Relaxed structures from a DFT study of an O vacancy in amorphous In-Zn oxide (In:Zn = 1:5)

They can include metastable forms and reference structures, such as a clean host or a free molecule. Learned potentials proposed many of the starting structures, and made any amorphous part.

A periodic cell (In12O77Zn60, charge +2), relaxed in r2SCAN:
149
Lattice="12.3083 0 0 0 12.3083 0 0 0 12.3083" pbc="T T T"
O 5.773 7.167 0.137
Zn 6.471 0.209 0.19
O 0.494 0.304 0.176
Zn 7.602 6.319 0.216
Zn 8.599 10.878 0.267
Zn 6.272 3.159 0.44
O 9.526 5.537 0.419
Zn 2.987 10.312 0.573
O 0.467 6.737 0.805
Zn 9.348 1.939 0.867
Zn 11.252 11.71 1.018
O 3.354 8.476 1.051
O 4.774 4.056 1.233
O 3.232 1.385 1.341
Zn 2.952 3.342 1.326
In 0.276 8.736 1.44
O 7.758 2.806 1.652
Zn 1.515 0.455 1.804
In 11.213 5.833 1.804
In 2.341 6.416 1.823
Zn 5.003 7.857 1.768
O 10.483 7.962 1.773
Zn 8.599 4.514 1.987
O 6.138 0.295 2.135
O 10.355 0.811 2.101
O 8.515 10.635 2.198
O 1.857 4.441 2.392
O 7.279 5.874 2.429
O 11.912 10.437 2.358
O 2.771 11.167 2.362
O 10.34 4.06 2.7
Zn 6.698 10.76 2.742
Zn 5.439 4.93 2.843
In 4.23 0.254 2.896
O 6.208 8.858 2.92
O 4.214 6.459 3.023
Zn 9.97 9.457 2.958
Zn 11.275 2.236 3.076
Zn 7.674 7.574 3.138
Zn 6.903 2.055 3.216
O 1.487 8.133 3.195
Zn 9.178 12.162 3.275
O 0.512 0.962 3.399
O 12.038 5.792 3.809
Zn 2.215 9.92 3.814
Zn 12.044 11.414 4.016
O 5.742 3.385 4.123
Zn 1.369 4.562 4.221
O 8.073 1.007 4.355
O 8.822 8.415 4.411
O 10.223 10.939 4.377
Zn 3.235 7.188 4.507
O 5.629 11.226 4.491
Zn 10.615 4.677 4.571
Zn 0.406 7.363 4.678
Zn 5.503 9.21 4.679
O 3.616 0.881 4.839
O 3.556 9.033 4.931
O 10.899 2.715 4.962
In 1.548 1.016 5.232
O 1.295 11.144 5.18
O 1.996 6.074 5.412
O 1.52 3.135 5.505
Zn 9.226 2.037 5.561
Zn 4.628 2.423 5.56
Zn 7.103 12.163 5.567
Zn 6.332 4.333 5.787
Zn 8.411 7.148 5.775
O 11.822 8.637 5.811
O 9.938 5.83 5.936
In 9.848 9.746 6.018
Zn 4.484 11.806 6.027
O 7.952 3.356 6.296
Zn 12.149 2.902 6.444
O 7.114 5.945 6.485
O 5.747 8.69 6.52
O 5.787 1.076 6.579
O 4.489 3.964 6.738
O 8.052 10.895 6.668
Zn 0.582 10.083 6.787
Zn 2.879 5.141 6.895
Zn 11.018 7.199 6.916
Zn 3.764 8.943 6.887
O 11.158 11.029 7.204
O 0.855 1.225 7.283
O 9.223 1.311 7.387
In 8.954 4.749 7.443
Zn 5.812 6.974 7.434
O 9.28 8.126 7.365
Zn 7.315 1.947 7.648
O 3.709 6.925 7.616
Zn 6.568 10.022 7.634
O 10.944 3.783 7.689
O 4.583 11.004 7.811
O 2.162 9.453 7.851
Zn 9.404 11.787 7.855
O 0.05 6.723 8.11
Zn 2.077 2.298 8.297
Zn 1.769 7.591 8.252
Zn 5.06 0.504 8.509
O 1.865 4.204 8.456
Zn 0 4.84 8.514
Zn 12.191 12.277 8.466
Zn 10.322 2.255 8.678
Zn 4.659 3.616 8.724
O 6.585 3.403 8.86
O 6.847 0.534 9.194
O 3.728 1.778 9.169
O 6.37 6.889 9.321
O 7.252 9.48 9.329
O 8.989 5.576 9.367
In 8.671 7.775 9.395
Zn 3.29 10.275 9.385
Zn 4.26 6.841 9.541
O 0.343 10.805 9.573
O 9.507 11.46 9.74
O 11.596 1.327 9.833
Zn 6.988 5.09 9.781
O 9.038 2.689 10.15
O 4.169 4.955 10.053
O 1.775 6.986 10.118
Zn 7.575 11.277 10.059
Zn 12.106 7.021 10.211
Zn 10.952 10.177 10.225
Zn 7.142 2.151 10.323
O 10.633 8.206 10.339
O 4.137 8.705 10.285
O 12.042 5.009 10.484
Zn 9.855 0.842 10.736
In 2.043 4.851 10.659
In 6.162 8.711 11.043
In 10.072 4.35 11.057
O 3.161 11.52 11.117
Zn 1.096 11.258 11.215
In 3.517 1.324 11.358
O 2.016 2.852 11.535
O 8.174 7.933 11.493
O 5.609 1.696 11.604
Zn 0.156 2.065 11.553
Zn 2.644 7.947 11.577
O 6.859 4.682 11.656
O 6.736 10.673 11.842
Zn 4.885 5.405 11.983
O 8.439 0.546 12.079
O 1.298 9.514 12.106
O 2.995 5.875 12.246
Zn 9.917 8.338 12.243
O 10.407 10.344 12.183
O 10.845 2.806 12.288

A periodic cell (In12O77Zn60, charge +2), relaxed in HSE06:
149
Lattice="12.3083 0 0 0 12.3083 0 0 0 12.3083" pbc="T T T"
O 5.77 7.175 0.119
Zn 6.438 0.198 0.191
O 0.49 0.297 0.175
Zn 7.599 6.311 0.206
Zn 8.588 10.914 0.289
Zn 6.266 3.161 0.439
O 9.554 5.506 0.402
Zn 2.99 10.302 0.586
O 0.474 6.745 0.83
Zn 9.3 1.903 0.914
Zn 11.258 11.701 1.025
O 3.348 8.461 1.052
O 4.78 4.064 1.233
O 3.217 1.4 1.344
Zn 2.96 3.359 1.322
In 0.289 8.733 1.455
O 7.739 2.817 1.674
Zn 1.51 0.458 1.798
In 11.212 5.855 1.804
In 2.347 6.411 1.811
Zn 5.004 7.849 1.759
O 10.491 7.963 1.758
Zn 8.614 4.516 1.97
O 6.103 0.287 2.142
O 10.351 0.801 2.118
O 8.502 10.639 2.216
O 1.866 4.453 2.389
O 7.297 5.885 2.409
O 11.908 10.421 2.362
O 2.784 11.175 2.365
O 10.364 4.067 2.671
Zn 5.452 4.933 2.839
Zn 6.683 10.758 2.757
In 4.208 0.281 2.881
O 6.191 8.855 2.928
O 4.21 6.452 3.01
Zn 9.967 9.453 2.96
Zn 11.275 2.226 3.087
Zn 7.666 7.59 3.126
Zn 6.902 2.057 3.237
O 1.497 8.141 3.198
Zn 9.186 12.146 3.3
O 0.514 0.952 3.403
O 12.035 5.801 3.798
Zn 2.233 9.925 3.822
Zn 12.048 11.404 4.015
O 5.748 3.395 4.136
Zn 1.379 4.571 4.216
O 8.073 1.003 4.361
O 8.824 8.408 4.406
O 10.232 10.924 4.391
Zn 3.23 7.191 4.483
O 5.656 11.218 4.518
Zn 10.624 4.684 4.556
Zn 0.414 7.362 4.671
Zn 5.503 9.218 4.697
O 3.62 0.88 4.823
O 3.562 9.025 4.937
O 10.88 2.727 4.953
In 1.56 1.009 5.219
O 1.3 11.147 5.177
O 2.006 6.074 5.405
O 1.509 3.117 5.471
Zn 9.212 2.048 5.567
Zn 4.633 2.424 5.556
Zn 7.117 12.16 5.587
Zn 6.33 4.334 5.816
Zn 8.435 7.151 5.784
O 11.822 8.628 5.812
O 9.95 5.834 5.934
In 9.855 9.745 6.027
Zn 4.5 11.811 6.025
O 7.959 3.372 6.322
Zn 12.149 2.884 6.422
O 7.118 5.956 6.468
O 5.746 8.696 6.538
O 5.787 1.078 6.581
O 4.484 3.958 6.742
O 8.068 10.886 6.682
Zn 0.583 10.076 6.78
Zn 2.885 5.148 6.897
Zn 11.023 7.208 6.929
Zn 3.758 8.919 6.889
O 11.153 11.015 7.214
O 0.871 1.213 7.253
O 9.214 1.303 7.375
In 8.979 4.762 7.432
Zn 5.83 6.978 7.434
O 9.287 8.133 7.373
O 3.707 6.923 7.626
Zn 6.584 10.013 7.648
Zn 7.315 1.956 7.665
O 10.957 3.788 7.665
O 4.578 11.013 7.817
O 2.16 9.444 7.855
Zn 9.409 11.788 7.87
O 0.046 6.716 8.125
Zn 2.058 2.29 8.304
Zn 1.764 7.592 8.278
Zn 5.059 0.507 8.51
O 1.861 4.197 8.461
Zn 12.305 4.833 8.53
Zn 12.194 12.278 8.462
Zn 10.319 2.26 8.644
Zn 4.641 3.607 8.733
O 6.558 3.393 8.872
O 6.84 0.526 9.199
O 3.712 1.767 9.173
O 8.985 5.587 9.34
O 6.371 6.887 9.32
O 7.279 9.483 9.345
In 8.679 7.771 9.399
Zn 3.315 10.274 9.375
Zn 4.277 6.844 9.538
O 0.336 10.818 9.586
O 11.629 1.366 9.774
Zn 6.998 5.081 9.773
O 9.524 11.531 9.766
O 9.019 2.724 10.088
O 4.161 4.96 10.055
O 1.759 6.976 10.136
Zn 7.602 11.289 10.08
Zn 12.085 7.007 10.208
Zn 10.937 10.205 10.231
Zn 7.129 2.137 10.321
O 10.626 8.222 10.329
O 4.149 8.707 10.292
O 12.021 4.992 10.498
In 2.052 4.853 10.651
Zn 9.875 0.936 10.762
In 6.177 8.71 11.036
In 10.066 4.318 11.053
O 3.165 11.536 11.129
Zn 1.112 11.248 11.218
In 3.509 1.329 11.352
Zn 0.168 2.042 11.516
O 2.015 2.85 11.515
O 8.178 7.915 11.489
O 5.586 1.695 11.615
Zn 2.642 7.945 11.577
O 6.866 4.674 11.651
O 6.733 10.664 11.845
Zn 4.885 5.408 11.98
O 8.394 0.565 12.068
O 1.299 9.517 12.13
O 10.764 2.662 12.181
O 2.986 5.856 12.245
Zn 9.915 8.361 12.231
O 10.383 10.356 12.19

A periodic cell (In12O77Zn60), relaxed in r2SCAN:
149
Lattice="12.3083 0 0 0 12.3083 0 0 0 12.3083" pbc="T T T"
O 5.65 6.954 0.033
Zn 9.747 8.459 0.029
O 2.829 5.023 0.098
O 1.693 9.794 0.051
O 0.472 0.25 0.174
Zn 7.548 6.143 0.221
Zn 8.361 11.139 0.241
O 9.503 5.431 0.411
Zn 6.279 2.851 0.474
Zn 9.32 1.89 0.817
O 0.35 6.938 0.93
O 3.042 1.515 1.027
Zn 11.21 11.697 0.979
O 3.264 8.105 1.091
Zn 3.306 10.126 1.248
O 4.925 3.921 1.339
O 4.988 11.092 1.342
Zn 3.038 3.421 1.435
In 0.596 8.893 1.579
O 7.739 2.637 1.744
In 2.282 6.238 1.698
Zn 1.491 0.534 1.815
Zn 5.057 7.578 1.758
In 11.026 5.97 1.85
O 9.833 7.861 1.906
Zn 8.556 4.356 1.996
O 10.334 0.792 2.082
O 8.297 10.758 2.156
O 7.321 5.811 2.373
O 11.714 10.337 2.353
O 1.768 4.373 2.495
Zn 6.432 10.503 2.52
In 4.413 0.522 2.608
O 2.654 11.4 2.619
O 10.328 4.088 2.727
Zn 5.527 4.918 2.893
Zn 8.013 7.55 2.905
O 6.283 8.556 2.879
Zn 9.844 9.589 2.925
O 4.12 6.307 2.998
Zn 11.234 2.254 3.074
Zn 9.039 12.233 3.224
Zn 6.59 1.999 3.251
O 0.462 0.998 3.432
O 1.559 8.355 3.371
O 11.985 5.912 3.779
Zn 11.986 11.485 3.968
Zn 2.31 10.142 4.083
O 5.762 3.513 4.247
O 7.998 1.089 4.318
Zn 1.324 4.63 4.293
Zn 3.182 7.286 4.361
O 10.152 11.041 4.358
O 8.792 8.482 4.488
O 5.867 11.037 4.47
Zn 10.635 4.702 4.582
Zn 0.418 7.422 4.689
Zn 5.702 9.053 4.662
O 3.6 0.877 4.943
O 3.693 9.067 4.923
O 10.866 2.747 4.979
In 1.574 1.058 5.272
O 1.162 11.217 5.258
O 1.986 6.167 5.399
Zn 9.158 2.084 5.514
O 1.471 3.182 5.527
Zn 7.19 12.113 5.51
Zn 4.643 2.413 5.572
Zn 8.413 7.189 5.806
O 11.834 8.664 5.83
Zn 4.592 11.761 5.82
Zn 6.347 4.384 5.872
O 9.988 5.865 5.955
In 9.881 9.749 5.979
O 7.956 3.375 6.377
O 5.87 1.053 6.522
Zn 12.125 2.871 6.47
O 5.816 8.536 6.508
O 7.206 5.949 6.603
O 4.505 4.013 6.742
O 8.117 10.866 6.664
Zn 0.604 10.07 6.814
Zn 2.876 5.165 6.854
Zn 11.078 7.221 6.936
Zn 3.826 8.873 6.862
O 0.824 1.26 7.341
O 9.232 1.281 7.325
O 11.197 10.979 7.251
O 9.369 8.124 7.398
In 8.986 4.783 7.458
Zn 6.612 9.97 7.523
Zn 5.867 6.94 7.558
Zn 7.33 1.914 7.679
O 10.95 3.818 7.707
O 3.66 6.93 7.679
O 4.704 10.921 7.652
O 2.209 9.464 7.836
Zn 9.465 11.781 7.82
O 0.057 6.859 8.252
Zn 5.075 0.477 8.358
O 1.803 4.312 8.363
Zn 1.821 7.627 8.372
Zn 1.92 2.335 8.549
Zn 12.265 4.946 8.48
Zn 12.251 12.205 8.48
Zn 10.293 2.254 8.616
Zn 4.682 3.574 8.674
O 3.783 1.788 8.973
O 6.566 3.246 8.97
O 6.842 0.397 9.145
O 7.29 9.246 9.182
Zn 3.452 10.346 9.227
O 8.994 5.583 9.394
O 6.229 6.691 9.43
In 8.853 7.76 9.423
Zn 4.191 6.726 9.588
O 0.42 10.828 9.742
O 9.506 11.33 9.678
O 11.475 1.21 9.752
Zn 7.035 4.931 9.835
Zn 7.593 11.082 9.864
O 9.042 2.72 10.063
O 4.091 4.834 10.078
O 4.166 8.717 10.214
O 1.846 7.017 10.319
Zn 11.006 10.234 10.348
Zn 7.186 1.89 10.427
Zn 12.141 7.044 10.362
O 12.025 5.051 10.488
O 10.689 8.252 10.511
Zn 9.802 0.754 10.632
In 1.953 4.762 10.555
O 1.712 2.572 10.655
O 3.449 11.668 10.774
In 6.199 8.474 10.912
In 3.455 1.496 11.138
In 10.081 4.292 11.054
Zn 1.438 11.353 11.244
Zn 0.032 1.904 11.441
O 8.148 7.756 11.472
Zn 2.723 8.292 11.509
O 5.518 1.449 11.615
O 6.749 10.485 11.558
O 6.85 4.455 11.696
O 8.371 0.679 11.89
Zn 5.369 11.782 11.854
Zn 4.851 5.126 11.976
O 10.195 10.41 12.222
O 10.855 2.764 12.288

A periodic cell (In12O77Zn60), relaxed in HSE06:
149
Lattice="12.3083 0 0 0 12.3083 0 0 0 12.3083" pbc="T T T"
O 5.637 6.971 0.022
Zn 9.739 8.455 0.02
O 2.816 5.018 0.083
O 1.699 9.791 0.058
O 0.469 0.243 0.178
Zn 7.54 6.145 0.217
Zn 8.358 11.141 0.247
O 9.523 5.434 0.402
Zn 6.27 2.859 0.486
Zn 9.312 1.877 0.825
O 3.037 1.513 1.013
O 0.353 6.944 0.969
Zn 11.212 11.683 0.984
O 3.244 8.099 1.102
Zn 3.312 10.133 1.242
O 4.915 3.931 1.333
O 4.994 11.094 1.336
Zn 3.035 3.417 1.425
In 0.631 8.891 1.592
O 7.738 2.648 1.746
In 2.285 6.22 1.678
Zn 1.494 0.53 1.815
Zn 5.049 7.575 1.755
In 11.021 5.983 1.859
O 9.821 7.853 1.898
Zn 8.559 4.367 1.986
O 10.334 0.786 2.087
O 8.292 10.757 2.159
O 11.725 10.317 2.344
O 7.319 5.819 2.359
O 1.778 4.379 2.489
Zn 6.428 10.505 2.534
In 4.416 0.53 2.58
O 2.668 11.404 2.618
O 10.327 4.11 2.72
Zn 5.522 4.914 2.891
Zn 7.999 7.561 2.902
O 6.268 8.559 2.885
Zn 9.849 9.58 2.92
O 4.11 6.305 2.986
Zn 11.229 2.252 3.077
Zn 9.05 12.219 3.231
Zn 6.607 2.005 3.267
O 0.463 0.993 3.434
O 1.559 8.379 3.388
O 11.98 5.916 3.776
Zn 11.992 11.477 3.958
Zn 2.32 10.155 4.09
O 8.012 1.081 4.324
O 5.773 3.521 4.255
Zn 1.339 4.632 4.288
Zn 3.172 7.293 4.34
O 10.163 11.022 4.355
O 8.799 8.475 4.488
O 5.872 11.036 4.485
Zn 10.638 4.71 4.579
Zn 0.422 7.421 4.684
Zn 5.691 9.063 4.67
O 3.691 9.064 4.93
O 3.585 0.884 4.974
O 10.851 2.755 4.971
In 1.57 1.057 5.269
O 1.163 11.224 5.256
O 1.996 6.166 5.391
Zn 9.154 2.086 5.529
O 1.451 3.17 5.506
Zn 7.193 12.113 5.514
Zn 4.641 2.417 5.566
Zn 8.437 7.189 5.817
O 11.828 8.656 5.83
Zn 4.597 11.774 5.822
Zn 6.351 4.377 5.892
O 10 5.869 5.965
In 9.883 9.746 5.974
O 7.969 3.386 6.397
O 5.877 1.056 6.524
Zn 12.115 2.858 6.459
O 5.812 8.536 6.515
O 7.214 5.952 6.593
O 4.507 4.012 6.748
O 8.124 10.858 6.66
Zn 0.6 10.068 6.8
Zn 2.883 5.173 6.859
Zn 3.82 8.86 6.863
Zn 11.078 7.236 6.953
O 11.191 10.975 7.244
O 0.824 1.26 7.333
O 9.232 1.283 7.336
O 9.371 8.134 7.408
In 8.998 4.796 7.45
Zn 6.617 9.962 7.522
Zn 5.886 6.941 7.556
Zn 7.333 1.92 7.687
O 10.952 3.821 7.698
O 3.654 6.931 7.686
O 4.704 10.927 7.657
O 2.205 9.462 7.837
Zn 9.462 11.778 7.812
O 0.06 6.848 8.254
Zn 5.084 0.478 8.356
O 1.804 4.307 8.366
Zn 1.82 7.631 8.388
Zn 1.925 2.33 8.544
Zn 12.268 4.936 8.486
Zn 12.233 12.21 8.482
Zn 10.284 2.274 8.62
Zn 4.68 3.568 8.681
O 3.783 1.782 8.978
O 6.563 3.245 8.975
O 6.844 0.392 9.152
O 7.296 9.24 9.184
Zn 3.461 10.345 9.223
O 8.991 5.591 9.374
O 6.227 6.689 9.428
In 8.848 7.754 9.423
Zn 4.2 6.725 9.582
O 11.466 1.222 9.745
O 0.406 10.836 9.746
O 9.507 11.342 9.675
Zn 7.049 4.927 9.839
Zn 7.602 11.078 9.872
O 9.043 2.741 10.071
O 4.084 4.837 10.077
O 4.17 8.717 10.222
O 1.84 7.012 10.326
Zn 12.13 7.031 10.343
Zn 10.993 10.229 10.344
Zn 7.177 1.888 10.425
In 1.958 4.758 10.545
O 12.023 5.039 10.49
O 10.678 8.244 10.499
Zn 9.792 0.765 10.623
O 1.724 2.571 10.659
O 3.44 11.675 10.772
In 6.202 8.472 10.902
In 3.454 1.488 11.132
In 10.095 4.28 11.072
Zn 1.428 11.342 11.247
Zn 0.036 1.892 11.436
O 8.141 7.749 11.461
Zn 2.726 8.285 11.512
O 5.507 1.454 11.619
O 6.748 10.477 11.553
O 6.845 4.46 11.698
O 8.368 0.679 11.889
Zn 5.378 11.785 11.853
Zn 4.851 5.131 11.972
O 10.186 10.406 12.221
O 10.848 2.744 12.281

A periodic cell (In12O77Zn60), relaxed in r2SCAN:
149
Lattice="12.3083 0 0 0 12.3083 0 0 0 12.3083" pbc="T T T"
O 2.895 5.006 0.114
O 5.732 6.965 0.063
O 1.566 9.711 0.108
O 0.482 0.282 0.185
Zn 7.614 6.22 0.193
Zn 8.211 11.205 0.337
Zn 6.279 2.837 0.422
O 9.494 5.488 0.447
Zn 9.341 1.879 0.671
O 0.446 6.807 0.815
O 3.047 1.526 1.04
O 3.326 8.11 1.061
Zn 11.243 11.777 1.075
Zn 3.189 10.082 1.315
O 4.964 3.894 1.366
O 4.93 11.042 1.366
Zn 3.07 3.429 1.458
In 0.306 8.786 1.547
O 7.76 2.603 1.679
In 2.322 6.262 1.683
O 10.438 8.103 1.66
Zn 1.491 0.565 1.835
In 11.1 5.944 1.794
Zn 5.071 7.59 1.755
Zn 8.557 4.331 1.951
O 10.271 0.855 2.087
O 8.256 10.747 2.221
O 7.338 5.8 2.417
O 11.759 10.447 2.397
O 1.815 4.4 2.517
In 4.412 0.51 2.611
Zn 6.376 10.511 2.56
O 2.63 11.43 2.647
O 10.321 4.111 2.723
Zn 5.521 4.898 2.917
Zn 9.858 9.581 2.889
O 4.15 6.318 3.008
O 6.218 8.573 2.955
Zn 11.188 2.291 3.077
Zn 6.616 2.009 3.22
Zn 7.788 7.449 3.179
Zn 9.037 12.245 3.246
O 1.5 8.339 3.274
O 0.434 1.049 3.436
O 11.966 5.918 3.762
Zn 2.202 10.121 4.039
Zn 11.969 11.54 3.994
O 7.991 1.094 4.344
O 5.819 3.512 4.271
Zn 1.303 4.636 4.295
Zn 3.157 7.267 4.344
O 8.931 8.348 4.402
O 10.138 11.043 4.4
O 5.784 11.058 4.492
Zn 10.627 4.708 4.575
Zn 0.418 7.427 4.651
Zn 5.555 9.098 4.693
O 3.582 0.917 4.945
O 3.577 9.06 4.936
O 10.829 2.751 5.003
In 1.56 1.118 5.262
O 1.138 11.257 5.28
O 1.968 6.174 5.402
Zn 7.139 12.116 5.5
Zn 9.148 2.061 5.574
Zn 4.676 2.418 5.568
O 1.4 3.219 5.562
Zn 8.53 7.112 5.831
O 11.839 8.661 5.808
Zn 6.373 4.39 5.916
Zn 4.519 11.792 5.865
In 9.887 9.736 5.983
O 10.057 5.784 6.051
O 7.966 3.361 6.444
O 5.857 1.045 6.538
Zn 12.056 2.873 6.52
O 5.764 8.524 6.511
O 7.255 5.951 6.623
O 8.082 10.829 6.614
O 4.51 4.004 6.744
Zn 2.877 5.152 6.849
Zn 0.661 10.038 6.773
Zn 11.128 7.206 6.937
Zn 3.794 8.787 6.87
O 0.821 1.291 7.351
O 9.254 1.251 7.396
O 9.406 8.145 7.369
Zn 6.531 10.008 7.499
O 11.225 10.792 7.475
In 9.041 4.699 7.57
Zn 5.967 6.977 7.615
Zn 7.312 1.902 7.697
O 3.659 6.883 7.691
O 4.653 10.943 7.673
O 2.2 9.391 7.82
Zn 9.371 11.752 7.833
O 10.945 3.679 7.882
O 0.063 6.822 8.27
Zn 5.085 0.473 8.401
O 1.812 4.322 8.378
Zn 1.839 7.546 8.376
Zn 1.946 2.363 8.544
Zn 12.257 4.908 8.508
Zn 0.055 12.267 8.493
Zn 4.672 3.567 8.684
Zn 10.188 2.128 8.885
O 3.773 1.767 8.992
O 6.523 3.183 9.002
O 6.886 0.345 9.118
O 7.17 9.188 9.133
Zn 3.35 10.332 9.24
O 9.023 5.698 9.406
In 8.834 7.829 9.403
Zn 11.248 9.956 9.441
O 6.239 6.631 9.474
O 9.461 10.88 9.528
Zn 4.203 6.699 9.591
O 0.65 10.839 9.637
O 11.354 0.969 9.883
Zn 7.103 4.844 9.856
Zn 7.541 11.011 9.86
O 8.927 3.014 10.022
O 4.096 4.81 10.093
O 4.143 8.704 10.22
O 1.871 6.99 10.328
Zn 7.31 1.805 10.438
Zn 12.178 7.017 10.418
O 10.778 8.31 10.373
O 12.053 5.051 10.519
O 1.677 2.551 10.643
In 1.974 4.747 10.588
O 3.416 11.64 10.822
Zn 10.069 12.193 10.842
In 6.179 8.462 10.92
In 10.097 4.373 11.073
In 3.436 1.48 11.153
Zn 1.372 11.294 11.326
Zn 12.291 1.909 11.436
O 8.224 7.886 11.478
Zn 2.688 8.301 11.52
O 5.52 1.401 11.609
O 6.708 10.488 11.562
O 8.463 0.643 11.725
O 6.867 4.5 11.738
Zn 5.257 11.72 11.86
Zn 4.899 5.126 11.985
Zn 9.859 8.728 12.163
O 10.116 10.695 12.22
O 10.877 2.85 12.3

A periodic cell (In12O77Zn60), relaxed in HSE06:
149
Lattice="12.3083 0 0 0 12.3083 0 0 0 12.3083" pbc="T T T"
O 10.884 2.834 0.002
O 2.885 4.992 0.097
O 5.724 6.98 0.053
O 1.566 9.704 0.113
O 0.478 0.269 0.186
Zn 7.61 6.219 0.189
Zn 8.212 11.198 0.336
Zn 6.273 2.842 0.437
O 9.515 5.495 0.441
Zn 9.337 1.873 0.685
O 0.458 6.805 0.858
O 3.041 1.516 1.025
O 3.308 8.099 1.071
Zn 11.239 11.763 1.076
Zn 3.19 10.082 1.311
Zn 3.069 3.417 1.447
O 4.955 3.902 1.36
O 4.932 11.04 1.36
O 10.458 8.103 1.647
In 0.327 8.78 1.56
O 7.761 2.618 1.686
In 2.333 6.233 1.663
Zn 5.06 7.588 1.749
Zn 1.491 0.553 1.833
In 11.105 5.954 1.799
Zn 8.562 4.346 1.951
O 10.271 0.846 2.093
O 8.249 10.741 2.22
O 7.338 5.813 2.407
O 11.767 10.436 2.392
O 1.831 4.396 2.515
In 4.413 0.513 2.576
Zn 6.369 10.515 2.575
O 2.643 11.432 2.647
O 10.327 4.129 2.715
Zn 5.517 4.894 2.913
Zn 9.868 9.574 2.885
O 4.141 6.314 2.995
O 6.191 8.578 2.963
Zn 11.184 2.289 3.075
Zn 6.628 2.012 3.234
Zn 7.763 7.471 3.167
Zn 9.042 12.228 3.249
O 1.496 8.366 3.293
O 0.436 1.044 3.438
O 11.967 5.922 3.757
Zn 2.206 10.136 4.049
Zn 11.97 11.537 3.987
O 8.002 1.085 4.348
O 5.822 3.518 4.275
Zn 1.322 4.637 4.291
Zn 3.141 7.279 4.314
O 8.932 8.341 4.39
O 10.144 11.025 4.398
O 5.789 11.056 4.51
Zn 10.64 4.712 4.569
Zn 0.42 7.425 4.649
Zn 5.54 9.109 4.707
O 3.571 9.056 4.943
O 3.564 0.927 4.988
O 10.814 2.757 4.994
In 1.552 1.118 5.26
O 1.132 11.266 5.282
O 1.981 6.172 5.392
O 1.375 3.205 5.546
Zn 7.141 12.117 5.504
Zn 9.139 2.067 5.583
Zn 4.673 2.424 5.567
Zn 8.56 7.115 5.829
O 11.836 8.656 5.813
Zn 6.373 4.388 5.927
Zn 4.525 11.806 5.868
O 10.075 5.792 6.05
In 9.891 9.733 5.98
O 5.867 1.051 6.54
Zn 12.04 2.853 6.512
O 7.975 3.377 6.456
O 5.753 8.526 6.523
O 7.263 5.961 6.592
O 8.089 10.821 6.609
O 4.515 4.007 6.752
Zn 0.655 10.044 6.771
Zn 2.884 5.162 6.856
Zn 3.778 8.763 6.869
Zn 11.128 7.222 6.954
O 0.818 1.289 7.349
O 9.25 1.261 7.405
O 9.408 8.155 7.373
In 9.057 4.718 7.547
Zn 6.534 10.003 7.5
O 11.21 10.796 7.46
Zn 6.009 6.986 7.612
Zn 7.315 1.912 7.702
O 3.638 6.886 7.701
O 4.662 10.955 7.682
O 2.196 9.398 7.829
Zn 9.363 11.756 7.82
O 10.942 3.687 7.871
O 0.067 6.809 8.27
Zn 5.098 0.48 8.4
O 1.813 4.315 8.382
Zn 1.836 7.558 8.399
Zn 1.952 2.356 8.542
Zn 12.262 4.896 8.515
Zn 0.023 12.279 8.496
Zn 4.679 3.562 8.695
Zn 10.169 2.156 8.891
O 3.777 1.765 8.998
O 6.528 3.176 9.01
O 6.892 0.337 9.124
O 7.18 9.179 9.134
Zn 3.383 10.329 9.233
O 9.018 5.699 9.374
In 8.827 7.812 9.402
Zn 11.22 9.962 9.439
O 6.247 6.627 9.468
O 9.459 10.907 9.524
Zn 4.222 6.697 9.578
O 0.612 10.849 9.637
O 11.337 0.992 9.882
Zn 7.133 4.829 9.864
Zn 7.548 11.002 9.869
O 8.928 3.034 10.054
O 4.093 4.817 10.091
O 4.151 8.698 10.228
O 1.858 6.985 10.338
Zn 7.305 1.794 10.44
Zn 12.165 7.004 10.387
O 10.763 8.3 10.353
O 12.05 5.04 10.522
O 1.691 2.55 10.648
In 1.981 4.744 10.575
O 3.411 11.645 10.818
Zn 10.056 12.21 10.841
In 6.186 8.457 10.912
In 3.436 1.471 11.147
In 10.116 4.357 11.101
Zn 1.36 11.276 11.318
Zn 12.299 1.898 11.438
O 8.222 7.879 11.469
Zn 2.691 8.289 11.524
O 5.509 1.404 11.616
O 6.705 10.477 11.559
O 8.457 0.645 11.737
O 6.864 4.505 11.744
Zn 5.259 11.718 11.857
Zn 4.902 5.128 11.98
Zn 9.865 8.721 12.152
O 10.11 10.694 12.212
